Relaxed surfaces of LiZn4Ga (P21/m)

Miller indices refer to the conventional cell with roughly a = 5.5 Å, b = 4.5 Å, c = 7.5 Å, beta = 99.3°. A slab's termination, or an adsorbate's site, needn't be the most stable one. Unless it was free, the lattice is the bulk crystal's, which may come from another functional.

A (010) slab (6 Ga, 6 Li and 24 Zn atoms), relaxed in r2SCAN+rVV10:
36
Lattice="5.5009 0 0 -1.3455 7.172 0 0 0 24.8016" pbc="T T F"
Li 3.467 4.38 6.632
Zn 2.074 1.935 6.899
Zn 4.805 1.924 6.902
Ga 0.717 4.499 6.896
Zn 2.083 6.823 6.853
Zn -0.662 6.852 6.958
Li 0.691 2.808 9.142
Ga 3.453 2.762 9.091
Zn -0.669 5.165 9.102
Zn 2.084 5.184 9.088
Zn 4.808 0.321 9.198
Zn 2.071 0.406 9.158
Zn 2.076 1.993 11.32
Zn 4.826 1.992 11.312
Ga 0.703 4.419 11.329
Li 3.466 4.368 11.286
Zn 2.087 6.742 11.32
Zn -0.656 6.847 11.328
Zn 4.812 0.325 13.473
Zn 2.068 0.43 13.482
Li 0.689 2.804 13.515
Ga 3.453 2.753 13.473
Zn -0.671 5.18 13.489
Zn 2.079 5.179 13.482
Zn 2.085 6.766 15.643
Zn -0.652 6.851 15.603
Zn 2.071 1.988 15.714
Zn 4.824 2.007 15.7
Ga 0.702 4.41 15.711
Li 3.464 4.364 15.659
Zn 4.817 0.32 17.844
Zn 2.072 0.349 17.949
Ga 3.439 2.673 17.906
Zn -0.65 5.248 17.899
Zn 2.082 5.237 17.903
Li 0.688 2.792 18.17

A (211) slab (10 Ga, 10 Li and 40 Zn atoms), relaxed in r2SCAN+rVV10:
60
Lattice="8.4681 0 0 -3.4861 9.5891 0 0 0 22.7797" pbc="T T F"
Li 3.363 8.262 6.686
Li 2.544 4.652 6.931
Zn 0.552 0.421 6.996
Zn 2.812 1.944 7.019
Ga 5.079 3.476 6.977
Zn -1.061 5.187 7.007
Zn 0.831 6.898 7.046
Zn 6.641 1.363 7.337
Zn 0.353 2.951 7.29
Zn -1.572 7.811 7.268
Ga 0.878 9.432 7.257
Zn 4.99 6.024 7.451
Ga 2.851 6.602 8.896
Zn 0.621 5.008 9.037
Zn 2.359 0.242 9.095
Li 4.586 1.802 9.135
Zn 6.787 3.42 9.057
Zn 5.144 8.262 9.119
Zn 2.692 9.222 9.395
Zn -0.108 1.265 9.525
Ga 2.143 2.908 9.466
Zn 4.384 4.43 9.496
Zn -1.778 6.071 9.513
Li 0.435 7.675 9.539
Zn 4.592 6.533 11.137
Ga 4.195 0.147 11.182
Zn 6.435 1.756 11.196
Zn 0.137 3.355 11.191
Li 2.349 4.949 11.166
Zn -1.61 8.122 11.206
Li 1.759 1.167 11.614
Zn 3.971 2.761 11.589
Zn 6.141 4.36 11.583
Ga -0.087 5.969 11.597
Zn 2.232 7.583 11.574
Zn 4.498 9.172 11.642
Li 0.187 8.03 13.24
Zn 5.886 0.044 13.267
Zn -0.276 1.686 13.284
Ga 1.965 3.208 13.314
Zn 4.216 4.85 13.255
Zn -2.07 6.483 13.384
Li -0.478 4.314 13.645
Zn 3.487 1.108 13.743
Zn 5.789 2.695 13.723
Zn 1.749 5.874 13.684
Zn 3.946 7.443 13.661
Ga -2.229 9.103 13.883
Zn 7.586 0.092 15.329
Zn 5.935 4.752 15.443
Zn 3.755 3.165 15.49
Ga -0.256 6.273 15.523
Zn 2.194 7.894 15.512
Zn -0.209 8.807 15.733
Zn 5.169 0.928 15.772
Li 1.564 1.464 15.849
Ga 7.497 2.639 15.803
Zn 1.296 4.172 15.761
Zn 3.556 5.694 15.783
Li 5.727 7.443 16.094

A (10-1) slab (6 Ga, 6 Li and 24 Zn atoms), relaxed in r2SCAN+rVV10:
36
Lattice="4.2966 0 0 0 8.2888 0 0 0 26.8354" pbc="T T F"
Li 3.222 5.526 6.84
Zn 3.222 2.727 7.201
Zn 3.222 0.061 7.263
Zn 1.074 1.41 7.555
Zn 1.074 4.137 7.728
Ga 1.074 6.9 7.715
Ga 3.222 4.173 9.468
Zn 3.222 6.872 9.455
Zn 3.222 1.423 9.602
Zn 1.074 0.026 10.127
Zn 1.074 2.777 10.173
Li 1.074 5.514 10.217
Zn 3.222 5.532 11.848
Zn 3.222 8.204 11.775
Li 3.222 2.819 11.938
Zn 1.074 1.352 12.52
Ga 1.074 4.205 12.645
Zn 1.074 6.903 12.574
Ga 3.222 1.327 14.19
Zn 3.222 4.179 14.315
Zn 3.222 6.917 14.261
Li 1.074 2.712 14.898
Zn 1.074 -0.001 14.987
Zn 1.074 5.616 15.061
Li 3.222 0.017 16.619
Zn 3.222 2.754 16.662
Zn 3.222 5.505 16.709
Zn 1.074 4.108 17.234
Ga 1.074 1.358 17.368
Zn 1.074 6.948 17.381
Zn 3.222 1.394 19.108
Ga 3.222 6.92 19.121
Zn 3.222 4.121 19.28
Zn 1.074 2.804 19.634
Zn 1.074 5.47 19.572
Li 1.074 0.005 19.996

A (021) slab (10 Ga, 10 Li and 40 Zn atoms), relaxed in r2SCAN+rVV10:
60
Lattice="5.5009 0 0 -2.691 14.9737 0 0 0 23.9072" pbc="T T F"
Li 2.119 12.775 6.804
Ga -0.626 13.261 7.09
Zn -0.685 6.195 7.323
Zn 2.13 6.198 7.307
Zn 3.509 0.253 7.582
Zn 0.628 0.226 7.717
Zn 0.726 8.298 7.852
Zn 3.491 8.275 7.912
Li -0.644 10.666 8.109
Zn 2.093 2.288 8.322
Zn 4.805 2.3 8.318
Ga 2.096 10.415 8.524
Ga 0.713 4.517 8.751
Li 3.472 4.531 8.934
Zn -2.034 12.755 9.235
Zn 0.765 12.79 9.251
Zn 2.085 6.862 9.845
Zn -0.648 6.93 9.916
Zn 4.816 0.002 10.038
Zn 2.06 0.058 9.961
Zn 0.734 9.147 10.435
Zn 3.484 9.17 10.45
Ga 3.453 2.292 10.684
Li 0.693 2.36 10.679
Ga -0.632 11.394 11.075
Li 2.114 11.387 11.15
Zn 2.071 4.645 11.283
Zn -0.651 4.672 11.286
Zn 0.708 13.638 11.798
Zn -1.979 13.727 11.821
Zn 3.443 6.884 12.086
Zn 0.756 6.973 12.11
Zn 2.085 0.993 12.625
Zn 4.806 0.966 12.621
Li -0.65 9.225 12.757
Ga 2.096 9.217 12.832
Ga 0.703 3.346 13.223
Li 3.462 3.278 13.228
Zn -2.02 11.442 13.458
Zn 0.73 11.464 13.472
Zn -0.661 5.635 13.869
Zn 2.095 5.58 13.946
Zn 2.112 13.682 13.991
Zn -0.621 13.749 14.062
Zn 0.699 7.821 14.656
Zn 3.499 7.856 14.672
Li 0.683 1.106 14.973
Ga 3.442 1.12 15.156
Ga -0.632 10.196 15.384
Zn 2.062 3.35 15.585
Zn 4.851 3.338 15.589
Li 2.108 9.945 15.798
Zn -2.026 12.336 15.995
Zn 0.738 12.313 16.055
Zn 3.527 5.412 16.19
Zn 0.646 5.384 16.325
Zn -0.666 14.413 16.6
Zn 2.149 14.416 16.584
Ga 2.09 7.35 16.818
Li -0.654 7.836 17.104

A (21-2) slab (10 Ga, 10 Li and 40 Zn atoms), relaxed in r2SCAN+rVV10:
60
Lattice="8.2888 0 0 -2.7577 9.8234 0 0 0 22.7786" pbc="T T F"
Li -0.017 7.242 6.709
Ga 1.37 2.295 7.005
Zn 4.212 2.4 7.029
Zn 6.887 2.399 6.971
Li 2.801 4.724 7.002
Zn 5.371 7.337 7.036
Zn 2.828 7.551 7.088
Zn 5.634 4.674 7.216
Ga 1.341 9.625 7.253
Zn -1.422 9.5 7.373
Zn 4.215 9.669 7.387
Zn -0.019 4.466 7.51
Ga 1.381 6.169 8.936
Zn -1.383 6.208 8.96
Zn 4.141 6.172 9.035
Li 2.794 1.262 9.105
Zn 5.517 1.267 9.138
Zn -0.017 1.293 9.192
Zn 0.008 8.403 9.443
Zn 1.421 3.512 9.517
Ga 4.154 3.576 9.451
Zn 5.558 8.436 9.508
Zn 6.868 3.519 9.591
Li 2.766 8.441 9.561
Zn -0.032 5.108 11.13
Li 2.789 5.13 11.135
Ga 4.102 0.15 11.19
Zn 1.394 0.172 11.185
Zn 6.925 0.18 11.202
Zn 5.517 5.116 11.201
Zn 0.032 2.409 11.649
Zn 2.772 2.401 11.578
Li 5.5 2.387 11.644
Zn -1.394 7.345 11.594
Zn 1.364 7.338 11.577
Ga 4.187 7.368 11.588
Zn 1.421 3.998 13.188
Li 2.766 8.899 13.218
Ga 4.135 3.941 13.328
Zn 6.868 4.005 13.262
Zn -0.027 8.904 13.271
Zn 5.523 8.937 13.336
Zn 0.017 6.224 13.587
Zn 2.772 6.25 13.641
Zn 4.148 1.345 13.743
Li 5.494 6.255 13.673
Zn 1.383 1.309 13.819
Ga 6.908 1.348 13.842
Zn 0.019 3.051 15.269
Zn 1.316 7.671 15.391
Zn -1.335 7.841 15.406
Ga 4.19 7.715 15.526
Zn 2.655 2.843 15.563
Zn 2.918 0.18 15.743
Zn 4.076 5.117 15.75
Zn 2.703 9.789 15.69
Li 5.488 2.793 15.776
Zn 1.402 5.118 15.807
Ga -1.37 5.222 15.774
Li 0.017 0.275 16.07

A (21-1) slab (10 Ga, 10 Li and 40 Zn atoms), relaxed in r2SCAN+rVV10:
60
Lattice="8.4681 0 0 -3.234 8.7583 0 0 0 24.8589" pbc="T T F"
Li 0.293 6.765 6.964
Ga 6.276 2.451 7.121
Zn -0.159 3.944 7.146
Zn 5.516 0.034 7.224
Zn 2.217 4.794 7.739
Zn 3.887 6.868 7.733
Zn 1.555 2.25 7.821
Zn 7.919 0.627 7.965
Li 5.803 4.861 8.015
Ga 3.156 0.331 8.39
Zn 3.996 2.855 8.386
Zn -2.113 7.453 8.52
Zn 1.804 7.112 9.303
Ga -0.235 5.419 9.351
Zn -0.809 2.786 9.469
Li 5.655 1.026 9.621
Zn 3.657 5.199 9.861
Zn 0.971 0.888 10.152
Zn 1.573 3.54 10.238
Zn 4.238 7.82 10.223
Ga 5.358 3.371 10.732
Zn 6.007 5.897 10.803
Li -0.412 7.696 10.756
Zn 3.402 1.581 10.865
Zn 1.352 5.762 11.628
Zn 7.285 1.319 11.686
Li -0.666 3.965 11.831
Ga 2.038 8.315 11.804
Zn 3.097 3.858 12.326
Zn -2.644 8.142 12.347
Zn 1.263 1.968 12.533
Zn 3.77 6.442 12.512
Li 5.026 1.86 13.027
Ga -0.912 6.269 13.055
Zn 3.008 0.063 13.231
Zn 5.543 4.506 13.173
Zn 0.958 4.245 13.994
Ga 7.47 2.454 14.127
Li 1.538 6.888 14.103
Zn 3.587 8.687 14.055
Zn 2.787 2.286 14.621
Zn 5.356 6.764 14.636
Zn 3.39 4.937 14.707
Zn 0.703 0.627 14.998
Li -1.294 4.8 15.238
Zn 5.169 3.039 15.39
Ga 4.595 0.406 15.507
Zn -0.678 7.472 15.556
Zn 3.239 7.131 16.339
Zn 0.364 2.97 16.473
Ga 1.204 5.494 16.469
Li 7.026 0.965 16.844
Zn 4.91 5.199 16.894
Zn 2.805 3.576 17.038
Zn 2.144 1.031 17.12
Zn -2.761 7.716 17.126
Zn -1.156 5.791 17.635
Zn 4.519 1.881 17.713
Ga 6.552 3.375 17.738
Li 0.834 7.819 17.895

A (11-1) slab (8 Ga, 8 Li and 32 Zn atoms), relaxed in r2SCAN+rVV10:
48
Lattice="6.98 0 0 3.2748 7.6145 0 0 0 26.3198" pbc="T T F"
Li 2.59 1.814 6.766
Zn 3.629 4.502 7.243
Zn 4.655 6.864 7.268
Zn 7.164 1.38 8.043
Ga 8.266 3.846 7.998
Zn 9.27 6.54 8.101
Zn 5.937 4.934 8.308
Ga 4.738 2.371 8.453
Zn 6.845 7.535 8.478
Zn 2.328 1.984 9.668
Li 3.451 4.537 9.815
Zn 4.508 7.135 9.845
Li 6.844 3.055 10.147
Zn 7.915 5.571 10.106
Zn 5.762 0.453 10.206
Zn 4.453 2.56 11.243
Zn 3.381 0.045 11.298
Ga 5.585 5.152 11.291
Zn 0.962 1.14 11.839
Ga 2.055 3.594 11.841
Zn 3.132 6.173 11.842
Zn 5.522 0.688 12.837
Zn 6.609 3.157 12.862
Li 7.734 5.688 12.885
Li 4.211 4.201 13.435
Zn 3.149 1.587 13.483
Zn 5.336 6.732 13.457
Zn 0.728 1.135 14.481
Zn 1.834 3.717 14.478
Ga 2.91 6.295 14.479
Zn 5.289 2.23 15.022
Ga 6.36 4.737 15.029
Zn 7.492 7.33 15.077
Zn 2.908 1.822 16.114
Zn 4.03 4.319 16.214
Li 5.101 6.834 16.172
Zn 7.437 2.755 16.475
Li 8.494 5.352 16.505
Zn 6.343 0.291 16.652
Zn 5.101 2.354 17.842
Ga 7.207 7.518 17.867
Zn 6.008 4.955 18.012
Zn 2.675 3.35 18.219
Zn 1.506 0.895 18.277
Ga 3.679 6.043 18.322
Zn 7.29 3.025 19.052
Zn 8.316 5.387 19.076
Li 6.08 0.461 19.554

A (210) slab (10 Ga, 10 Li and 40 Zn atoms), relaxed in r2SCAN+rVV10:
60
Lattice="7.2971 0 0 1.0143 10.1526 0 0 0 24.8887" pbc="T T F"
Li 3.565 6.685 6.98
Ga 2.992 1.676 7.143
Zn 2.272 4.08 7.144
Zn 3.049 9.48 7.235
Zn 7.906 8.869 7.768
Zn 0.458 1.273 7.929
Zn 7.179 3.862 7.854
Zn 0.975 6.234 7.86
Zn 5.184 0.662 8.313
Li 4.637 3.321 8.33
Ga 5.266 8.365 8.327
Zn 5.734 5.806 8.592
Zn 2.528 7.892 9.318
Ga 3.115 5.312 9.408
Zn 2.036 2.832 9.475
Li 2.664 0.235 9.566
Zn 6.765 2.381 10.063
Zn 7.233 7.467 10.052
Zn 1.076 9.928 10.219
Zn 0.501 4.861 10.295
Ga 4.229 1.917 10.771
Li 4.654 7.025 10.803
Zn 5.212 4.359 10.91
Zn 5.762 9.46 10.867
Zn 1.533 1.439 11.658
Zn 2.079 6.526 11.662
Li 2.649 3.894 11.826
Ga 3.094 8.965 11.789
Zn 6.228 0.968 12.359
Zn 6.837 6.042 12.389
Zn 7.352 3.427 12.53
Zn 7.757 8.505 12.499
Li 3.634 0.501 13.062
Ga 4.203 5.582 13.099
Zn 4.75 2.956 13.231
Zn 5.218 8.021 13.226
Zn 1.071 0.035 13.979
Zn 1.535 5.087 14.021
Ga 2.054 2.477 14.118
Li 2.644 7.522 14.085
Zn 6.796 9.686 14.593
Zn 6.221 4.619 14.67
Zn 6.815 2.014 14.825
Zn 7.361 7.079 14.837
Li 3.618 4.159 15.322
Zn 4.247 1.562 15.413
Ga 4.182 9.235 15.481
Zn 4.769 6.655 15.571
Zn 1.563 8.741 16.297
Li 1.646 1.073 16.559
Zn 1.099 3.732 16.576
Ga 2.031 6.182 16.562
Zn 6.401 0.532 17.035
Zn 5.825 3.122 16.96
Zn 6.322 8.313 17.028
Zn 6.688 5.678 17.121
Zn 4.01 0.314 17.745
Ga 3.291 2.719 17.745
Zn 4.248 5.067 17.653
Li 3.732 7.862 17.909

A (013) slab (10 Ga, 10 Li and 40 Zn atoms), relaxed in r2SCAN+rVV10:
60
Lattice="5.5009 0 0 -1.3455 14.7508 0 0 0 22.8975" pbc="T T F"
Li 2.041 4.617 6.701
Li 4.804 7.097 6.758
Ga 4.801 4.311 7.045
Zn 0.586 9.578 7.025
Zn 3.532 9.553 7.032
Zn -0.673 14.36 7.096
Zn 2.045 14.367 7.111
Zn 3.432 12.181 7.301
Ga 2.038 7.477 7.371
Zn 0.719 2.235 7.485
Zn 3.369 2.236 7.492
Zn 0.694 12.23 7.519
Zn 0.659 5.747 8.848
Zn 3.441 5.715 8.865
Zn 2.072 10.584 9.033
Zn -0.675 10.608 9.125
Ga 4.792 0.741 9.162
Li 2.037 0.774 9.24
Zn 3.504 8.307 9.442
Ga 2.029 3.571 9.561
Zn 0.691 8.377 9.557
Zn -0.688 13.23 9.611
Zn 2.067 13.255 9.637
Li 4.807 3.496 9.668
Zn 4.818 6.646 11.038
Zn 2.076 6.701 11.102
Li 0.703 11.632 11.226
Ga 3.454 11.6 11.214
Zn 0.684 1.938 11.279
Zn 3.421 1.914 11.274
Zn -0.684 9.326 11.619
Zn 2.079 9.35 11.624
Ga 0.702 14.414 11.684
Li 3.452 14.382 11.671
Zn 3.425 4.563 11.796
Zn 0.683 4.618 11.86
Li 0.694 7.768 13.23
Zn 4.81 2.887 13.341
Ga 3.472 7.693 13.337
Zn -0.657 12.785 13.287
Zn 2.089 12.76 13.26
Zn 1.997 2.957 13.455
Ga 0.709 10.522 13.735
Li 3.464 10.49 13.658
Zn 0.675 0.655 13.773
Zn 3.428 0.68 13.864
Zn 2.06 5.549 14.033
Zn 4.842 5.516 14.049
Zn -0.719 9.028 15.412
Zn 2.132 9.028 15.406
Zn 3.461 13.784 15.379
Ga 3.463 3.787 15.526
Zn 0.723 13.833 15.596
Zn 2.11 11.647 15.787
Zn -0.673 11.655 15.802
Zn 1.969 1.71 15.865
Zn 4.915 1.685 15.872
Ga 0.7 6.952 15.853
Li 0.697 4.167 16.14
Li 3.46 6.647 16.197

A (212) slab (12 Ga, 12 Li and 48 Zn atoms), relaxed in r2SCAN+rVV10:
72
Lattice="9.9152 0 0 3.7983 9.4698 0 0 0 24.8047" pbc="T T F"
Li 12.326 9.222 6.929
Ga 10.622 4.378 7.091
Zn 9.941 1.999 7.646
Zn 5.031 9.232 7.647
Zn 3.205 4.423 7.668
Zn 11.719 6.64 7.731
Zn 4.392 6.775 8.003
Zn 2.603 1.909 8.059
Li 5.429 1.707 8.243
Zn 7.604 8.995 8.206
Zn 5.589 4.501 8.296
Li 8.221 3.892 8.383
Ga 7.14 6.462 8.579
Ga 10.183 8.558 8.607
Zn 8.031 1.237 9.222
Zn 9.75 5.948 9.238
Zn 10.974 3.613 9.587
Zn 12.999 8.324 9.587
Zn 3.84 3.35 10.013
Zn 0.692 1.022 10.084
Zn 2.646 5.72 10.066
Zn 5.676 8.109 10.067
Ga 6.512 3.074 10.443
Ga 3.365 0.829 10.525
Li 8.326 7.836 10.568
Li 5.279 5.535 10.651
Zn 6.085 0.504 10.979
Zn 8.009 5.186 11.041
Zn 10.937 7.565 11.098
Zn 9.165 2.799 11.325
Zn 8.772 0.217 11.838
Zn 10.618 4.966 11.805
Zn 1.891 2.557 11.926
Zn 3.745 7.307 11.933
Li 4.605 2.306 12.363
Ga 3.367 4.697 12.408
Ga 6.548 6.999 12.396
Li 5.31 9.391 12.441
Zn 6.171 4.39 12.872
Zn 8.025 9.14 12.879
Zn 7.26 2.01 12.967
Zn 9.212 6.73 13
Zn 10.665 8.898 13.479
Zn 8.893 4.132 13.707
Zn 9.947 1.724 13.826
Zn 11.821 6.51 13.764
Li 1.589 3.861 14.237
Li 4.637 6.162 14.154
Ga 2.751 1.398 14.279
Ga 13.319 8.623 14.362
Zn 5.425 1.205 14.721
Zn 4.24 3.588 14.738
Zn 7.269 5.977 14.739
Zn 6.075 8.347 14.791
Zn 6.831 3.373 15.217
Zn 8.857 8.084 15.218
Zn 8.001 0.99 15.583
Zn 10.08 5.749 15.567
Ga 9.647 3.139 16.198
Ga 2.775 5.235 16.226
Li 11.609 7.805 16.422
Zn 4.327 7.196 16.508
Li 0.688 0.52 16.562
Zn 2.312 2.702 16.599
Zn 3.514 0.318 16.746
Zn 5.523 4.922 16.802
Zn 8.112 5.056 17.074
Zn 6.71 7.274 17.137
Zn 6.091 0.228 17.159
Zn 4.884 2.465 17.158
Ga 9.209 7.319 17.714
Li 7.505 2.475 17.876
